Relaxed structures: F-43m GaAs(100) on P4/nmm Bi2OS2(001)

2 cells of GaAs(100) on 2 of Bi2OS2(001), with [001] along [110]; the film is strained by −1.1% and −1.1% in the plane and +1.0% along its normal. The learned potential PET-MAD placed the film on the substrate, for up to three pairs of terminations. DFT then relaxed up to 6 Å on each side of the interface, with the rest of the substrate held and the rest of the film rigid, and the same atoms of each slab alone.

The interface (16 As, 16 Bi, 16 Ga, 8 O and 16 S atoms), relaxed in r2SCAN+rVV10:
72
Lattice="3.9508 3.9508 0 -3.9508 3.9508 0 0 0 61.44" pbc="T T F"
S 0.004 1.98 6.719
S 0.004 5.93 6.719
Bi -1.984 3.952 7.062
Bi 1.967 3.952 7.062
S -1.975 3.952 9.548
S 1.976 3.952 9.548
Bi 0 1.975 10.882
Bi 0 5.926 10.882
O 0 0 12.137
O -1.975 1.975 12.137
O 1.975 1.975 12.137
O 0 3.951 12.137
Bi -1.975 3.951 13.392
Bi 1.975 3.951 13.392
S 0 1.975 14.744
S 0 5.926 14.744
Bi 0 1.975 17.247
Bi 0 5.926 17.247
S -1.975 3.951 17.608
S 1.975 3.951 17.608
S 0 1.975 20.586
S 0 5.926 20.586
Bi -1.975 3.951 20.947
Bi 1.975 3.951 20.947
S -1.975 3.951 23.451
S 1.975 3.951 23.451
Bi 0 1.975 24.802
Bi 0 5.926 24.802
O 0 0 26.057
O -1.975 1.975 26.057
O 1.975 1.975 26.057
O 0 3.951 26.057
Bi -1.975 3.951 27.312
Bi 1.975 3.951 27.312
S 0.007 1.973 28.675
S 0.007 5.928 28.684
Bi 0.113 1.904 31.198
Bi 0.112 5.976 31.21
S 1.954 3.93 31.691
S -1.572 3.932 31.807
Ga 0.226 3.928 33.928
As 0.229 1.651 34.477
As 0.229 6.205 34.48
Ga -1.743 1.955 35.947
Ga -1.745 5.901 35.947
As -1.732 3.928 37.387
As 2.191 3.928 37.383
Ga -3.722 3.928 38.797
Ga 0.231 3.928 38.816
As 0.23 1.953 40.232
As 0.23 5.904 40.232
Ga -1.745 1.953 41.659
Ga -1.745 5.904 41.659
As -1.745 3.928 43.086
As 2.205 3.928 43.086
Ga -3.721 3.928 44.512
Ga 0.23 3.928 44.512
As 0.23 1.953 45.939
As 0.23 5.904 45.939
Ga -1.745 1.953 47.366
Ga -1.745 5.904 47.366
As -1.745 3.928 48.792
As 2.205 3.928 48.792
Ga -3.721 3.928 50.219
Ga 0.23 3.928 50.219
As 0.231 1.95 51.636
As 0.23 5.907 51.635
Ga -1.745 1.95 53.095
Ga -1.745 5.904 53.095
As -1.439 3.927 54.614
As 1.9 3.928 54.612
Ga -3.72 3.927 54.718

The strained slab of F-43m GaAs(100) alone (16 As and 16 Ga atoms), relaxed in r2SCAN+rVV10:
32
Lattice="3.9508 3.9508 0 -3.9508 3.9508 0 0 0 33.6" pbc="T T F"
Ga 0.24 3.928 6.546
As 0.241 1.648 6.696
As 0.24 6.208 6.696
Ga -1.735 1.952 8.224
Ga -1.735 5.903 8.224
As -1.731 3.928 9.672
As 2.211 3.928 9.672
Ga -3.711 3.928 11.092
Ga 0.239 3.928 11.098
As 0.237 1.953 12.52
As 0.237 5.904 12.52
Ga -1.738 1.953 13.946
Ga -1.738 5.904 13.946
As -1.738 3.928 15.373
As 2.213 3.928 15.373
Ga -3.713 3.928 16.8
Ga 0.237 3.928 16.8
As 0.237 1.953 18.226
As 0.237 5.904 18.226
Ga -1.738 1.953 19.653
Ga -1.738 5.904 19.653
As -1.738 3.928 21.08
As 2.213 3.928 21.08
Ga -3.713 3.928 22.506
Ga 0.237 3.928 22.506
As 0.238 1.95 23.923
As 0.238 5.907 23.922
Ga -1.738 1.951 25.383
Ga -1.737 5.904 25.383
As -1.431 3.927 26.902
As 1.907 3.929 26.9
Ga -3.712 3.927 27.006

The interface (16 As, 16 Bi, 16 Ga, 8 O and 16 S atoms), relaxed in r2SCAN+rVV10:
72
Lattice="3.9508 3.9508 0 -3.9508 3.9508 0 0 0 64" pbc="T T F"
S 0.004 1.98 6.538
S 0.004 5.93 6.538
Bi -1.984 3.952 6.882
Bi 1.967 3.952 6.882
S -1.975 3.952 9.367
S 1.976 3.952 9.367
Bi 0 1.975 10.702
Bi 0 5.926 10.702
O 0 0 11.957
O -1.975 1.975 11.957
O 1.975 1.975 11.957
O 0 3.951 11.957
Bi -1.975 3.951 13.211
Bi 1.975 3.951 13.211
S 0 1.975 14.563
S 0 5.926 14.563
Bi 0 1.975 17.067
Bi 0 5.926 17.067
S -1.975 3.951 17.428
S 1.975 3.951 17.428
S 0 1.975 20.405
S 0 5.926 20.405
Bi -1.975 3.951 20.767
Bi 1.975 3.951 20.767
S -1.975 3.951 23.27
S 1.975 3.951 23.27
Bi 0 1.975 24.622
Bi 0 5.926 24.622
O 0 0 25.877
O -1.975 1.975 25.877
O 1.975 1.975 25.877
O 0 3.951 25.877
Bi -1.975 3.951 27.132
Bi 1.975 3.951 27.132
S 0.002 1.976 28.477
S 0.002 5.92 28.471
Bi 0.003 1.965 30.961
Bi 0.005 5.941 30.971
S -2.006 3.91 31.29
S 2.038 3.915 31.286
As 0.036 4.19 34.029
Ga -1.446 4.6 35.798
Ga 1.518 4.599 35.797
As -1.981 2.622 37.15
As 2.056 2.623 37.15
Ga 0.037 2.566 38.552
Ga 0.038 6.554 38.636
As 0.037 0.633 40.029
As 0.037 4.545 40.011
Ga -1.938 4.573 41.443
Ga 2.012 4.573 41.443
As -1.938 2.598 42.87
As 2.012 2.598 42.87
Ga 0.037 2.598 44.296
Ga 0.037 6.548 44.296
As 0.037 0.622 45.723
As 0.037 4.573 45.723
Ga -1.938 4.573 47.15
Ga 2.012 4.573 47.15
As -1.938 2.598 48.577
As 2.012 2.598 48.577
Ga 0.037 2.598 50.003
Ga 0.037 6.548 50.003
As 0.037 0.622 51.43
As 0.037 4.573 51.43
Ga -1.918 4.575 52.856
Ga 1.991 4.576 52.861
As -1.945 2.602 54.307
As 2.009 2.598 54.305
Ga 0.033 2.113 55.648
Ga 0.031 7.033 55.654
As 0.001 0.626 57.445

The strained slab of F-43m GaAs(100) alone (16 As and 16 Ga atoms), relaxed in r2SCAN+rVV10:
32
Lattice="3.9508 3.9508 0 -3.9508 3.9508 0 0 0 38.4" pbc="T T F"
As 0.039 4.484 7.475
Ga -1.434 4.545 9.269
Ga 1.511 4.545 9.271
As -1.944 2.57 10.626
As 2.02 2.569 10.626
Ga 0.038 2.547 12.068
Ga 0.038 6.535 12.08
As 0.038 0.594 13.509
As 0.038 4.539 13.491
Ga -1.938 4.544 14.923
Ga 2.013 4.544 14.923
As -1.938 2.569 16.35
As 2.013 2.569 16.35
Ga 0.038 2.569 17.776
Ga 0.038 6.519 17.776
As 0.038 0.593 19.203
As 0.038 4.544 19.203
Ga -1.938 4.544 20.63
Ga 2.013 4.544 20.63
As -1.938 2.569 22.056
As 2.013 2.569 22.056
Ga 0.038 2.569 23.483
Ga 0.038 6.519 23.483
As 0.038 0.593 24.91
As 0.038 4.544 24.91
Ga -1.918 4.546 26.336
Ga 1.992 4.547 26.341
As -1.944 2.573 27.787
As 2.009 2.569 27.785
Ga 0.033 2.084 29.127
Ga 0.031 7.004 29.134
As 0.001 0.598 30.924
